Relaxed structures: amorphous Hf oxynitride with 30% N

A learned potential made each cell by melting and quenching, and DFT then relaxed it at 0 K.

A cell of the glass, with its volume free (Hf38N20O46), relaxed in r2SCAN+rVV10:
104
Lattice="11.012 0 0 0 11.012 0 0 0 11.012" pbc="T T T"
O 2.358 8.879 0.14
O 6.779 3.165 0.191
O 7.286 9.452 0.257
O 1.61 0.973 0.456
N 5.422 5.684 0.58
O 8.77 4.871 0.748
O 10.448 7.56 0.714
Hf 4.15 9.778 0.682
Hf 1.458 7.234 0.82
O 2.59 3.395 0.874
O 0.327 5.334 1.041
O 5.343 0.38 1.068
Hf 10.415 1.157 1.118
Hf 7.059 1.407 1.137
N 2.844 5.937 1.605
O 7.818 7.142 1.603
Hf 6.858 4.52 1.743
N 5.396 8.392 1.73
O 9.191 9.507 1.998
Hf 9.665 6.116 2.196
O 8.817 1.738 2.337
Hf 2.048 1.237 2.387
N 3.258 10.462 2.449
N 0.465 2.632 2.466
Hf 1.588 4.443 2.487
Hf 4.528 6.619 2.523
O 0.427 0.024 2.618
O 6.158 2.691 2.58
O 1.309 8.283 2.633
Hf 7.295 8.823 2.609
O 7.032 10.9 2.961
Hf 4.991 0.38 3.26
O 3.683 1.949 3.345
N 8.306 4.803 3.275
N 5.608 5.151 3.407
Hf 10.725 9.332 3.428
Hf 9.757 3.346 3.513
N 10.997 5.048 3.687
O 9.884 7.464 3.832
N 3.561 7.399 4.103
Hf 2.856 9.236 4.064
Hf 4.975 3.336 4.305
O 2.874 4.363 4.272
O 6.948 7.891 4.343
Hf 8.015 0.717 4.592
O 9.323 10.195 4.703
O 6.053 1.511 4.806
Hf 7.044 5.657 4.934
N 4.678 10.131 4.871
O 9.087 2.392 5.149
O 1.161 9.735 5.06
Hf 10.669 6.255 5.429
O 1.203 1.644 5.652
O 6.125 4.064 5.841
Hf 2.085 3.417 5.89
Hf 3.478 6.456 5.87
O 5.532 6.548 6.013
Hf 5.825 8.59 6.016
O 7.239 10.581 6.037
N 3.932 2.455 6.137
N 8.792 5.469 6.127
O 1.457 6.833 6.295
Hf 5.082 0.728 6.504
N 0.313 4.446 6.679
Hf 1.255 0.04 6.799
O 9.968 7.768 6.773
Hf 8.909 9.46 6.753
Hf 9.46 3.685 6.902
O 3.93 8.12 6.924
O 3.289 10.941 7.129
N 3.075 4.881 7.198
O 7.43 8.011 7.154
O 10.282 10.883 7.165
Hf 4.687 3.669 7.704
O 5.591 10.068 7.78
O 8.703 2.03 7.894
O 5.903 1.875 8.065
Hf 8.762 6.561 8.094
Hf 1.367 5.789 8.158
O 1.679 9.33 8.378
Hf 3.73 9.413 8.436
N 1.038 1.015 8.735
N 8.803 4.476 8.747
N 8.62 9.845 8.839
O 6.048 4.51 8.853
Hf 9.759 0.73 9.029
O 10.593 6.415 9.043
Hf 7.304 2.971 9.219
O 0.999 4.226 9.387
O 3.545 3.315 9.454
Hf 6.837 10.381 9.473
O 2.474 6.333 9.942
O 8.043 7.297 9.876
O 5.137 8.694 9.949
Hf 1.697 2.489 10.018
O 3.537 10.794 9.976
Hf 1.411 10.415 10.056
N 7.791 1.014 10.262
Hf 10.159 4.531 10.32
N 10.426 2.469 10.558
N 10.482 10.526 10.734
Hf 3.617 4.914 10.869
Hf 9.224 8.914 10.919
Hf 6.362 7.403 11.01

A cell of the glass, with its volume free (Hf35N18O43), relaxed in r2SCAN+rVV10:
96
Lattice="10.6176 0 0 0 10.6176 0 0 0 10.6176" pbc="T T T"
O 4.767 9.27 0.009
N 8.25 5.252 0.24
Hf 0.47 1.474 0.347
Hf 6.381 4.248 0.292
Hf 10.14 4.57 0.31
O 4.039 1.138 0.389
O 1.976 8.284 0.616
N 4.195 4.614 0.666
O 0.089 6.538 0.982
Hf 3.081 9.906 1.012
O 5.099 7.044 1.053
N 7.189 10.357 1.1
O 5.846 2.533 1.523
Hf 3.571 2.803 1.516
O 7.827 7.622 1.474
O 9.813 9.444 1.553
Hf 5.999 8.692 1.855
N 9.796 1.73 1.975
Hf 0.561 8.13 2.212
N 1.919 1.794 2.409
O 9.888 4.49 2.398
O 6.538 4.937 2.44
Hf 4.386 5.754 2.5
Hf 8.399 6.005 2.482
Hf 8.626 0.207 2.585
N 4.452 9.841 2.708
O 2.467 6.674 2.987
N 1.907 9.548 2.964
Hf 0.303 2.899 3.278
N 4.115 3.898 3.317
O 7.196 9.238 3.467
Hf 6.063 3.071 3.59
O 5.166 7.44 3.63
O 7.216 1.262 3.743
Hf 2.91 0.657 3.799
N 10.078 7.223 3.758
O 4.739 1.452 3.885
Hf 3.288 8.314 3.874
O 1.593 4.346 4.012
Hf 5.851 10.425 4.51
O 7.858 3.521 4.555
O 7.603 6.42 4.598
O 9.149 10.342 4.555
Hf 1.004 6.067 4.795
Hf 8.601 8.372 4.824
O 10.341 2.186 5.053
O 2.43 1.97 5.274
Hf 3.382 3.955 5.281
O 4.187 5.804 5.323
O 3.83 9.809 5.292
Hf 8.35 1.602 5.542
O 2.149 7.654 5.495
O 5.301 3.328 5.744
O 10.11 5.106 5.75
O 6.563 8.829 5.806
Hf 5.638 7.011 5.896
Hf 8.161 4.839 6.103
O 0.805 9.81 6.213
N 6.527 0.739 6.319
Hf 0.945 1.178 6.422
O 1.915 4.937 6.523
O 9.014 8.302 6.733
Hf 2.751 8.98 6.942
N 7.993 2.934 7.125
O 6.857 6.049 7.111
O 9.585 0.748 7.191
O 2.526 0.3 7.53
Hf 5.86 2.412 7.52
N 4.643 8.187 7.546
Hf 0.341 4.317 7.647
Hf 6.134 9.806 7.728
O 1.257 2.514 7.856
Hf 10.191 9.372 7.863
O 9.118 5.201 7.99
O 3.99 3.274 8.323
O 1.35 8.454 8.294
N 4.996 0.718 8.559
Hf 8.635 1.804 8.826
Hf 3.057 1.474 9.046
Hf 7.977 6.414 9.05
O 7.507 10.596 9.078
O 6.88 8.208 9.257
N 0.927 5.179 9.368
O 3.089 6.61 9.426
N 9.598 7.845 9.379
O 5.982 5.675 9.479
N 6.787 2.632 9.593
Hf 3.014 4.547 9.595
Hf 4.902 7.412 9.612
O 9.88 0.064 9.71
N 9.991 2.839 9.833
Hf 1.017 7.181 9.825
O 1.883 0.184 10.221
Hf 6.004 0.936 10.515
N 2.117 2.926 10.542
Hf 8.512 9.242 10.482

A cell of the glass, with its volume free (Hf38N20O46), relaxed in r2SCAN+rVV10:
104
Lattice="10.9756 0 0 0 10.9756 0 0 0 10.9756" pbc="T T T"
Hf 10.023 6.017 0.012
O 9.808 9.645 0.194
Hf 10.973 0.287 0.336
Hf 2.005 7.543 0.333
N 8.556 7.45 0.508
O 0.068 4.379 0.745
Hf 1.786 3.158 0.774
O 7.23 10.436 0.789
O 4.205 0.053 0.907
N 8.535 4.65 0.879
N 5.761 5.149 0.923
N 6.422 2.217 0.954
N 3.772 3.085 1.001
O 1.626 1.184 1.109
O 9.507 1.411 1.32
N 2.672 5.669 1.301
Hf 5.344 9.408 1.322
N 0.226 7.059 1.503
N 3.424 8.576 1.566
Hf 7.387 6.237 1.793
Hf 9.967 8.589 1.955
Hf 2.52 10.448 1.973
Hf 7.606 0.958 2.145
Hf 9.8 3.348 2.139
O 0.525 9.966 2.16
Hf 5.169 3.619 2.324
N 6.032 7.766 2.468
O 0.987 3.34 2.686
Hf 1.124 5.55 2.742
Hf 4.024 6.894 2.732
O 7.985 2.898 2.959
O 6.102 10.515 3.003
O 8.652 7.388 3.119
O 8.787 10.032 3.276
O 10.153 4.848 3.527
O 2.15 7.074 3.579
N 3.418 0.051 3.695
N 4.404 5.041 3.7
Hf 7.139 8.841 3.806
O 7.221 5.121 3.883
O 10.171 1.92 4.111
N 5.256 2.587 4.228
O 7.502 1.04 4.442
Hf 5.29 0.555 4.651
N 1.728 4.805 4.791
Hf 9.075 6.122 4.76
O 10.666 7.286 4.831
N 4.416 7.589 4.766
Hf 9.408 0.266 4.915
Hf 7.248 3.102 4.851
Hf 0.321 3.372 5.095
Hf 3.447 3.639 5.135
O 7.361 7.32 5.148
O 1.91 2.136 5.218
Hf 5.636 6.02 5.213
O 0.257 10.423 5.235
Hf 2.213 0.051 5.353
Hf 2.59 6.607 5.49
O 6.397 9.71 5.623
O 9.241 4.047 5.743
N 2.307 8.901 5.956
O 4.118 0.078 6.233
Hf 0.32 8.534 6.283
O 9.215 9.462 6.302
N 4.118 5.191 6.404
Hf 4.395 9.015 6.363
O 6.842 4.674 6.488
O 6.391 2.104 6.606
O 9.195 1.212 6.771
O 8.905 6.544 6.882
Hf 7.71 8.266 6.916
O 1.218 6.677 7.063
O 5.731 7.501 7.053
O 3.63 2.813 7.174
O 0.609 3.62 7.256
O 1.524 0.532 7.359
Hf 8.687 4.6 7.587
Hf 5.303 3.912 7.709
Hf 10.395 0.136 8.055
Hf 7.434 1.349 8.135
O 0.377 9.339 8.195
Hf 1.994 2.339 8.307
N 3.932 9.034 8.383
Hf 0.961 5.328 8.519
N 7.672 3.262 8.8
O 7.448 7.989 8.821
Hf 2.316 10.14 8.836
O 8.575 10.641 8.903
O 9.971 5.134 9.041
O 5.491 5.516 9.036
Hf 5.2 7.566 9.054
O 6.015 0.685 9.281
O 3.103 0.999 9.438
N 0.202 1.243 9.529
O 5.028 3.284 9.674
N 2.166 3.994 9.667
O 0.71 6.76 9.897
O 3.496 6.836 10.017
Hf 7.971 9.187 10.369
Hf 4.765 1.476 10.615
Hf 3.987 4.94 10.627
O 5.927 8.566 10.627
O 1.689 9.658 10.689
Hf 7.015 3.787 10.764

A cell of the glass, with its volume free (Hf35N18O43), relaxed in r2SCAN+rVV10:
96
Lattice="10.6555 0 0 0 10.6555 0 0 0 10.6555" pbc="T T T"
Hf 6.828 1.072 0.166
O 1.127 7.157 0.232
O 9.163 4.829 0.318
N 2.265 9.774 0.354
Hf 5.335 8.715 0.493
O 1.721 1.636 0.558
O 1.243 4.207 0.96
Hf 8.569 8.725 0.964
Hf 0.529 0.031 1.241
N 5.114 0.153 1.191
Hf 10.621 5.805 1.311
O 6.874 7.617 1.258
N 4.097 2.845 1.467
Hf 4.857 4.754 1.71
Hf 2.447 7.785 1.65
Hf 8.399 3.447 1.781
N 6.991 4.878 1.9
O 7.064 1.808 2.148
N 3.344 5.979 2.231
O 4.237 8.6 2.237
O 9.001 10.262 2.238
Hf 2.103 2.758 2.273
O 9.396 7.329 2.262
Hf 5.036 1.477 2.824
O 1.068 9.408 2.763
N 0.46 1.534 2.93
N 9.756 4.566 2.953
O 1.084 6.758 2.961
Hf 8.004 6.156 3.542
Hf 7.958 0.539 3.688
N 3.179 1.628 3.768
O 1.721 3.868 3.961
N 6.228 7.025 3.979
N 6.092 10.375 3.977
O 4.386 4.558 4.084
Hf 2.504 5.752 4.107
Hf 4.993 8.605 4.053
Hf 0 8.044 4.202
Hf 1.591 0.289 4.303
O 8.474 2.464 4.293
Hf 10.379 3.229 4.408
N 3.31 9.852 4.843
N 5.634 2.205 4.865
N 8.979 7.363 4.942
O 3.769 7.073 5.071
Hf 3.55 3.096 5.238
N 7.469 5.067 5.306
O 8.888 10.574 5.289
Hf 5.459 5.782 5.369
O 1.265 6.93 5.465
O 0.825 9.408 5.482
Hf 4.963 0.338 5.746
O 1.025 1.616 5.816
Hf 7.091 3.184 5.968
O 10.407 4.372 6.038
O 2.569 4.715 6.199
Hf 2.638 8.488 6.255
O 4.973 8.951 6.295
Hf 8.141 6.696 6.642
O 3.707 1.691 6.727
N 5.301 4.144 7.002
Hf 8.437 0.161 7.139
Hf 0.868 5.579 7.102
O 6.063 6.79 7.093
O 6.345 0.155 7.296
N 8.281 2.253 7.399
Hf 1.222 0.871 7.665
O 9.769 6.547 7.658
N 8.08 8.685 7.652
O 2.443 9.911 7.805
O 3.617 7.305 7.934
O 10.263 10.333 7.949
Hf 6.019 8.817 7.987
O 1.135 7.734 8.093
Hf 4.433 2.803 8.275
Hf 4.849 5.867 8.598
O 7.713 4.983 8.742
Hf 9.889 8.35 8.702
O 0.242 2.186 8.869
Hf 9.061 3.384 8.939
O 0.424 4.642 8.855
O 2.734 1.781 8.962
O 3.312 4.344 9.02
Hf 2.552 8.449 9.384
O 4.522 9.642 9.404
O 6.08 7.369 9.494
O 5.401 1.738 9.611
Hf 1.637 3.396 9.805
O 8.914 7.312 10.182
O 5.411 5.096 10.417
O 7.199 9.803 10.406
Hf 7.378 5.894 10.548
O 10.111 9.579 10.538
Hf 3.591 0.667 10.592
N 8.423 2.342 10.572
O 3.765 7.432 10.645

A cell of the glass, with its volume free (Hf38N20O46), relaxed in r2SCAN+rVV10:
104
Lattice="10.9823 0 0 0 10.9823 0 0 0 10.9823" pbc="T T T"
N 6.432 0.94 0.138
O 1.649 5.924 0.178
N 2.601 8.626 0.174
N 9.8 3.506 0.254
N 7.319 5.338 0.719
Hf 0.621 2.685 1.007
Hf 4.177 9.746 1.027
Hf 0.828 10.247 0.967
O 2.441 3.524 1.165
O 5.243 7.863 1.201
O 0.352 7.957 1.286
O 5.309 3.528 1.553
Hf 7.176 7.091 1.661
Hf 2.252 7.165 1.661
N 8.07 2.345 1.94
Hf 8.819 4.396 1.857
O 7.687 9.261 1.874
O 2.548 10.594 2.033
Hf 6.04 1.697 2.114
O 0.6 1.152 2.323
O 10.422 9.911 2.373
O 10.877 4.045 2.544
O 3.607 5.915 2.527
O 9.015 6.488 2.459
N 5.343 10.62 2.495
Hf 3.588 3.894 2.656
Hf 10.229 7.987 3.155
O 4.138 2.031 3.271
O 3.144 8.476 3.306
N 6.409 6.268 3.37
O 1.062 6.872 3.428
Hf 3.7 0.176 3.645
Hf 7.027 10.06 3.805
O 8.38 4.257 3.943
Hf 4.666 7.081 3.898
Hf 10.95 0.132 3.968
N 6.632 1.265 4.137
Hf 8.448 2.196 4.169
Hf 0.579 4.909 4.195
O 8.384 8.301 4.321
O 8.892 10.919 4.337
N 2.494 4.182 4.437
O 5.66 8.726 4.463
O 10.465 1.97 4.627
Hf 7.965 6.21 4.65
N 10.908 9.087 4.834
O 1.915 10.851 4.799
O 10.032 6.266 4.913
Hf 1.836 8.511 4.936
N 4.552 10.882 5.513
N 4.254 6.978 5.896
O 1.338 6.875 6.035
Hf 5.809 1.564 6.052
Hf 9.175 9.46 6.133
N 8.26 2.332 6.218
N 0.308 4.159 6.151
O 7.091 9.851 6.272
O 3.849 2.156 6.449
Hf 2.39 3.628 6.386
Hf 5.127 9.125 6.399
O 6.024 3.786 6.471
O 7.136 6.525 6.451
O 2.849 9.135 6.595
Hf 2.738 0.377 6.721
Hf 10.302 2.174 6.665
O 1.392 1.89 6.848
Hf 10.629 5.965 6.911
N 10.129 0.025 7.044
Hf 5.379 5.559 7.055
O 9.41 7.795 7.42
Hf 2.661 6.898 7.503
Hf 7.584 3.378 7.784
N 3.418 4.943 7.779
N 9.079 4.882 7.921
O 6.319 1.559 8.02
O 4.313 10.796 8.091
O 4.38 7.99 8.391
O 1.684 10.875 8.497
N 0.961 5.733 8.615
O 9.787 2.299 8.744
Hf 8.187 6.684 8.739
O 1.708 8.177 8.718
N 6.29 5.698 8.907
Hf 10.661 0.086 9.041
Hf 3.061 9.608 9.246
Hf 10.435 4.307 9.463
Hf 5.025 1.199 9.599
O 4.31 3.061 9.845
O 7.293 3.181 9.816
Hf 2.693 4.579 9.829
O 1.177 3.288 9.948
O 9.759 6.321 10.067
Hf 5.383 7.395 10.08
O 8.774 10.977 10.139
Hf 0.528 7.376 10.151
N 7.392 7.955 10.222
O 10.932 9.406 10.165
O 5.33 9.556 10.251
O 3.504 0.207 10.608
O 4.277 5.707 10.643
Hf 5.868 4.369 10.7
O 0.271 0.929 10.858
Hf 8.423 1.907 10.856
Hf 7.305 9.876 10.966

A cell of the glass, with its volume free (Hf38N20O46), relaxed in r2SCAN+rVV10:
104
Lattice="11.0335 0 0 0 11.0335 0 0 0 11.0335" pbc="T T T"
O 3.294 4.126 0.009
Hf 5.063 10.139 0.098
Hf 10.504 0.15 0.338
Hf 10.072 3.748 0.254
N 1.572 10.973 0.356
O 6.067 5.286 0.537
O 9.032 1.729 0.594
N 2.599 7.223 0.831
O 6.642 0.31 0.944
Hf 6.709 7.134 1.185
O 8.443 8.256 1.249
N 0.075 8.558 1.221
N 0.223 2.379 1.325
N 5.318 8.539 1.263
O 0.72 5.021 1.423
O 4.214 0.135 1.566
O 2.791 2.263 1.624
Hf 4.555 4.42 1.589
O 8.895 3.825 2.046
Hf 0.945 6.919 2.142
O 5.572 2.931 2.206
Hf 2.315 0.341 2.336
O 9.926 10.964 2.276
Hf 5.739 1.042 2.629
Hf 3.858 7.926 2.648
O 5.014 6.131 2.707
Hf 9.661 1.952 2.772
Hf 1.371 3.318 2.846
O 7.585 6.279 2.849
Hf 9.68 9.004 2.803
O 7.665 1.508 3.188
O 2.868 9.675 3.267
O 3.263 4.145 3.355
O 10.216 6.964 3.367
Hf 9.223 5.189 3.483
N 1.094 1.461 3.704
N 2.183 7.103 3.69
O 10.692 3.816 3.82
O 8.06 9.32 3.876
O 3.864 1.462 4.097
O 5.317 8.147 4.252
Hf 6.367 6.401 4.422
O 5.891 0.08 4.503
O 0.1 9.796 4.492
O 9.523 1.41 4.833
Hf 4.118 3.297 4.933
O 6.15 2.912 5.03
Hf 1.5 8.376 5.056
Hf 7.538 1.356 5.198
N 8.113 5.166 5.247
Hf 0.274 0.641 5.336
Hf 6.68 9.275 5.269
O 5.114 5.205 5.457
Hf 4.004 0.136 5.72
O 2.869 9.504 5.946
O 10.905 7.534 6.117
N 7.331 7.534 6.162
O 2.741 3.95 6.318
O 7.73 10.74 6.429
O 2.041 0.681 6.483
Hf 6.828 4.145 6.564
Hf 9.232 6.489 6.654
O 2.447 7.221 6.652
O 8.065 2.605 6.835
N 5.185 9.714 6.873
N 4.984 1.465 7.016
O 0.114 2.431 7.039
Hf 3.709 5.635 7.129
O 10.483 0.035 7.369
O 10.774 5.295 7.496
O 5.061 4.206 7.759
Hf 3.589 8.754 7.831
Hf 6.265 0.047 7.944
Hf 1.237 3.831 7.947
O 7.538 5.456 8.031
Hf 0.786 7.142 7.987
O 4.858 7.094 7.998
Hf 9.519 2.04 8.22
Hf 6.839 7.556 8.218
Hf 1.322 0.309 8.343
Hf 9.114 9.846 8.334
N 9.234 7.705 8.358
N 1.438 9.166 8.471
N 2.31 5.617 8.6
Hf 4.601 2.499 8.803
N 8.148 0.699 8.898
N 2.558 2.05 8.925
O 7.056 9.392 8.924
O 11.02 1.313 9.638
O 8.843 3.347 9.63
O 5.433 0.714 9.687
N 3.701 9.366 9.801
N 6.204 3.198 9.988
N 0.687 3.915 9.982
Hf 7.39 4.888 10.024
O 0.497 7.081 10.046
N 9.938 9.72 10.108
O 7.188 7.033 10.183
Hf 7.31 1.597 10.546
Hf 1.926 5.545 10.62
Hf 9.601 7.732 10.658
Hf 1.753 8.907 10.664
Hf 1.796 2.302 10.864
O 9.143 5.604 11.011
